Relaxed structures from a DFT study of SiCl2CH3 adsorbed on Si-terminated C54-TiSi2(111)

They can include metastable forms and reference structures, such as a clean host or a free molecule. Learned potentials proposed many of the starting structures, and made any amorphous part.

A slab (CCl2H3Si49Ti24), relaxed in rev-vdW-DF2 with the first 30 atoms held:
79
Lattice="11.8869 0 0 -3.2621 11.4608 0 0 0 25" pbc="T T F"
Si 0.07 2.651 6
Si 6.014 2.651 6
Si 2.945 6.471 6
Si 8.889 6.471 6
Si -0.123 10.292 6
Si 5.82 10.292 6
Si 3.042 1.896 6.934
Si 8.986 1.896 6.934
Si -0.026 5.716 6.934
Si 5.917 5.716 6.934
Si 2.849 9.536 6.934
Si 8.792 9.536 6.934
Ti 5.072 0.384 7.256
Ti 11.016 0.384 7.256
Ti 2.004 4.204 7.256
Ti 7.947 4.204 7.256
Ti -1.065 8.024 7.256
Ti 4.879 8.024 7.256
Ti -0.968 3.448 8.19
Ti 4.975 3.448 8.19
Ti 1.907 7.269 8.19
Ti 7.85 7.269 8.19
Ti -1.162 11.089 8.19
Ti 4.782 11.089 8.19
Si 1.062 1.936 8.512
Si 7.005 1.936 8.512
Si 3.937 5.757 8.512
Si 9.88 5.757 8.512
Si 0.868 9.577 8.512
Si 6.812 9.577 8.512
Si 6.859 5.044 9.443
Si 3.989 1.204 9.456
Si 9.941 1.212 9.459
Si 0.93 5.032 9.455
Si -2.141 8.851 9.458
Si 3.799 8.852 9.458
Si 2.926 3.455 9.734
Si 8.853 3.455 9.737
Si -0.147 7.272 9.736
Si 5.792 7.283 9.73
Si 2.72 11.091 9.729
Si 8.673 11.097 9.739
Si -0.034 2.701 10.526
Si 5.892 2.717 10.534
Si 2.822 6.525 10.538
Si 8.768 6.521 10.537
Si -0.253 10.336 10.542
Si 5.704 10.332 10.539
Ti 1.995 1.186 11.143
Ti 7.928 1.169 11.095
Ti -1.067 4.999 11.118
Ti 4.861 5.01 11.127
Ti 1.796 8.825 11.127
Ti 7.74 8.822 11.127
Ti 4.924 0.443 11.9
Ti 10.875 0.453 11.902
Ti 1.866 4.273 11.893
Ti -1.211 8.087 11.897
Ti 4.734 8.091 11.9
Ti 7.806 4.255 11.955
Si 6.693 6.579 12.227
Si 9.717 2.736 12.267
Si 3.832 2.757 12.257
Si 0.733 6.568 12.275
Si -2.329 10.386 12.266
Si 3.617 10.392 12.254
Si 0.162 2.644 12.886
Si 6.175 2.553 12.882
Si 3.072 6.434 12.897
Si 9.046 6.4 12.898
Si 0.007 10.246 12.904
Si 5.945 10.272 12.9
Si 8.207 3.889 14.555
Cl 8.185 1.9 15.337
Cl 10.051 4.634 15.372
H 5.937 4.41 15.457
H 6.982 5.858 15.472
C 6.955 4.774 15.659
H 7.202 4.588 16.715

A slab (CCl2H3Si49Ti24), relaxed in rev-vdW-DF2 with the first 30 atoms held:
79
Lattice="11.8869 0 0 -3.2621 11.4608 0 0 0 25" pbc="T T F"
Si 0.07 2.651 6
Si 6.014 2.651 6
Si 2.945 6.471 6
Si 8.889 6.471 6
Si -0.123 10.292 6
Si 5.82 10.292 6
Si 3.042 1.896 6.934
Si 8.986 1.896 6.934
Si -0.026 5.716 6.934
Si 5.917 5.716 6.934
Si 2.849 9.536 6.934
Si 8.792 9.536 6.934
Ti 5.072 0.384 7.256
Ti 11.016 0.384 7.256
Ti 2.004 4.204 7.256
Ti 7.947 4.204 7.256
Ti -1.065 8.024 7.256
Ti 4.879 8.024 7.256
Ti -0.968 3.448 8.19
Ti 4.975 3.448 8.19
Ti 1.907 7.269 8.19
Ti 7.85 7.269 8.19
Ti -1.162 11.089 8.19
Ti 4.782 11.089 8.19
Si 1.062 1.936 8.512
Si 7.005 1.936 8.512
Si 3.937 5.757 8.512
Si 9.88 5.757 8.512
Si 0.868 9.577 8.512
Si 6.812 9.577 8.512
Si 9.927 1.224 9.443
Si 3.999 1.212 9.455
Si 0.928 5.031 9.458
Si 6.868 5.032 9.458
Si 3.796 8.845 9.456
Si -2.139 8.852 9.459
Si 2.921 3.452 9.736
Si 8.861 3.462 9.73
Si -0.145 7.277 9.739
Si 5.788 7.27 9.729
Si 2.732 11.095 9.734
Si 8.659 11.095 9.737
Si -0.05 2.7 10.537
Si 5.89 2.704 10.538
Si 2.816 6.516 10.542
Si 8.772 6.512 10.539
Si -0.228 10.342 10.525
Si 5.698 10.357 10.534
Ti 2.002 1.179 11.118
Ti 7.929 1.19 11.127
Ti -1.078 5.002 11.127
Ti 4.864 5.004 11.127
Ti 1.801 8.826 11.143
Ti 7.734 8.81 11.095
Ti 4.934 0.452 11.894
Ti 1.857 4.267 11.897
Ti 7.802 4.271 11.9
Ti -1.205 8.093 11.902
Ti 4.73 8.083 11.9
Ti 10.875 0.435 11.956
Si 9.761 2.759 12.228
Si 3.801 2.748 12.276
Si 0.739 6.566 12.266
Si 6.685 6.571 12.254
Si -2.363 10.376 12.267
Si 3.638 10.398 12.257
Si 0.228 2.581 12.897
Si 6.14 2.614 12.896
Si 3.076 6.426 12.904
Si 9.014 6.452 12.9
Si 5.981 10.195 12.883
Si -0.031 10.284 12.886
Si 11.281 0.065 14.555
Cl 7.979 9.536 15.337
H 9.016 0.618 15.45
Cl 1.246 0.792 15.37
H 10.088 2.046 15.485
C 10.04 0.961 15.661
H 10.278 0.76 16.716

A slab (CCl2H3Si49Ti24), relaxed in rev-vdW-DF2 with the first 30 atoms held:
79
Lattice="11.8869 0 0 -3.2621 11.4608 0 0 0 25" pbc="T T F"
Si 0.07 2.651 6
Si 6.014 2.651 6
Si 2.945 6.471 6
Si 8.889 6.471 6
Si -0.123 10.292 6
Si 5.82 10.292 6
Si 3.042 1.896 6.934
Si 8.986 1.896 6.934
Si -0.026 5.716 6.934
Si 5.917 5.716 6.934
Si 2.849 9.536 6.934
Si 8.792 9.536 6.934
Ti 5.072 0.384 7.256
Ti 11.016 0.384 7.256
Ti 2.004 4.204 7.256
Ti 7.947 4.204 7.256
Ti -1.065 8.024 7.256
Ti 4.879 8.024 7.256
Ti -0.968 3.448 8.19
Ti 4.975 3.448 8.19
Ti 1.907 7.269 8.19
Ti 7.85 7.269 8.19
Ti -1.162 11.089 8.19
Ti 4.782 11.089 8.19
Si 1.062 1.936 8.512
Si 7.005 1.936 8.512
Si 3.937 5.757 8.512
Si 9.88 5.757 8.512
Si 0.868 9.577 8.512
Si 6.812 9.577 8.512
Si 0.916 5.044 9.444
Si 3.998 1.212 9.458
Si 9.932 1.204 9.457
Si 6.874 5.034 9.455
Si -2.143 8.851 9.459
Si 3.802 8.851 9.457
Si 2.911 3.455 9.731
Si 8.869 3.455 9.736
Si -0.148 7.282 9.732
Si 5.795 7.274 9.735
Si 2.729 11.096 9.737
Si 8.664 11.09 9.732
Si -0.053 2.705 10.523
Si 5.909 2.706 10.53
Si 2.819 6.526 10.541
Si 8.767 6.522 10.54
Si -0.241 10.335 10.541
Si 5.691 10.335 10.543
Ti 1.985 1.17 11.102
Ti 7.935 1.183 11.139
Ti -1.076 5.004 11.138
Ti 4.873 5.004 11.117
Ti 1.795 8.825 11.12
Ti 7.741 8.824 11.126
Ti 4.933 0.449 11.9
Ti 10.867 0.446 11.902
Ti 7.799 4.276 11.893
Ti -1.203 8.086 11.901
Ti 4.726 8.083 11.899
Ti 1.871 4.252 11.951
Si 3.794 2.739 12.241
Si 0.772 6.581 12.242
Si 9.748 2.755 12.265
Si 6.68 6.573 12.273
Si -2.325 10.39 12.257
Si 3.615 10.384 12.267
Si 0.182 2.612 12.865
Si 6.124 2.624 12.892
Si 3.121 6.371 12.919
Si 9.02 6.429 12.899
Si 5.952 10.243 12.904
Si 0.008 10.264 12.903
Si 2.246 3.857 14.541
H 3.431 1.76 15.202
H 1.664 1.527 15.256
Cl 3.916 5.002 15.342
C 2.478 2.237 15.476
Cl 0.638 4.798 15.577
H 2.481 2.445 16.555

A slab (CCl2H3Si49Ti24), relaxed in rev-vdW-DF2 with the first 30 atoms held:
79
Lattice="11.8869 0 0 -3.2621 11.4608 0 0 0 25" pbc="T T F"
Si 0.07 2.651 6
Si 6.014 2.651 6
Si 2.945 6.471 6
Si 8.889 6.471 6
Si -0.123 10.292 6
Si 5.82 10.292 6
Si 3.042 1.896 6.934
Si 8.986 1.896 6.934
Si -0.026 5.716 6.934
Si 5.917 5.716 6.934
Si 2.849 9.536 6.934
Si 8.792 9.536 6.934
Ti 5.072 0.384 7.256
Ti 11.016 0.384 7.256
Ti 2.004 4.204 7.256
Ti 7.947 4.204 7.256
Ti -1.065 8.024 7.256
Ti 4.879 8.024 7.256
Ti -0.968 3.448 8.19
Ti 4.975 3.448 8.19
Ti 1.907 7.269 8.19
Ti 7.85 7.269 8.19
Ti -1.162 11.089 8.19
Ti 4.782 11.089 8.19
Si 1.062 1.936 8.512
Si 7.005 1.936 8.512
Si 3.937 5.757 8.512
Si 9.88 5.757 8.512
Si 0.868 9.577 8.512
Si 6.812 9.577 8.512
Si 6.858 5.047 9.448
Si 3.991 1.211 9.459
Si 9.936 1.212 9.47
Si 0.922 5.033 9.464
Si -2.138 8.849 9.459
Si 3.798 8.856 9.454
Si 2.925 3.461 9.734
Si 8.833 3.466 9.747
Si -0.145 7.277 9.739
Si 5.79 7.283 9.734
Si 2.721 11.095 9.729
Si 8.67 11.092 9.733
Si -0.033 2.699 10.478
Si 5.898 2.714 10.519
Si 2.83 6.525 10.541
Si 8.764 6.513 10.525
Si -0.245 10.345 10.541
Si 5.698 10.347 10.539
Ti 1.981 1.186 11.139
Ti 7.934 1.193 11.129
Ti 4.874 5.008 11.133
Ti 1.798 8.829 11.126
Ti 7.739 8.824 11.124
Ti -1.08 4.978 11.181
Ti 4.916 0.449 11.893
Ti 10.872 0.459 11.894
Ti 1.872 4.3 11.881
Ti 7.767 4.291 11.928
Ti -1.198 8.104 11.893
Ti 4.719 8.103 11.895
Si 3.782 2.757 12.267
Si 0.726 6.574 12.274
Si 6.667 6.597 12.27
Si -2.341 10.389 12.253
Si 3.613 10.406 12.26
Si 9.65 2.699 12.557
Si 0.164 2.667 12.805
Si 6.102 2.592 12.864
Si 3.069 6.45 12.902
Si 8.998 6.484 12.873
Si -0.006 10.262 12.906
Si 5.95 10.263 12.895
Si 9.251 2.987 14.898
H 7.872 0.98 15.34
Cl 7.763 4.393 15.418
H 9.597 0.677 15.7
C 8.783 1.411 15.785
Cl -0.91 3.741 15.812
H 8.597 1.625 16.848
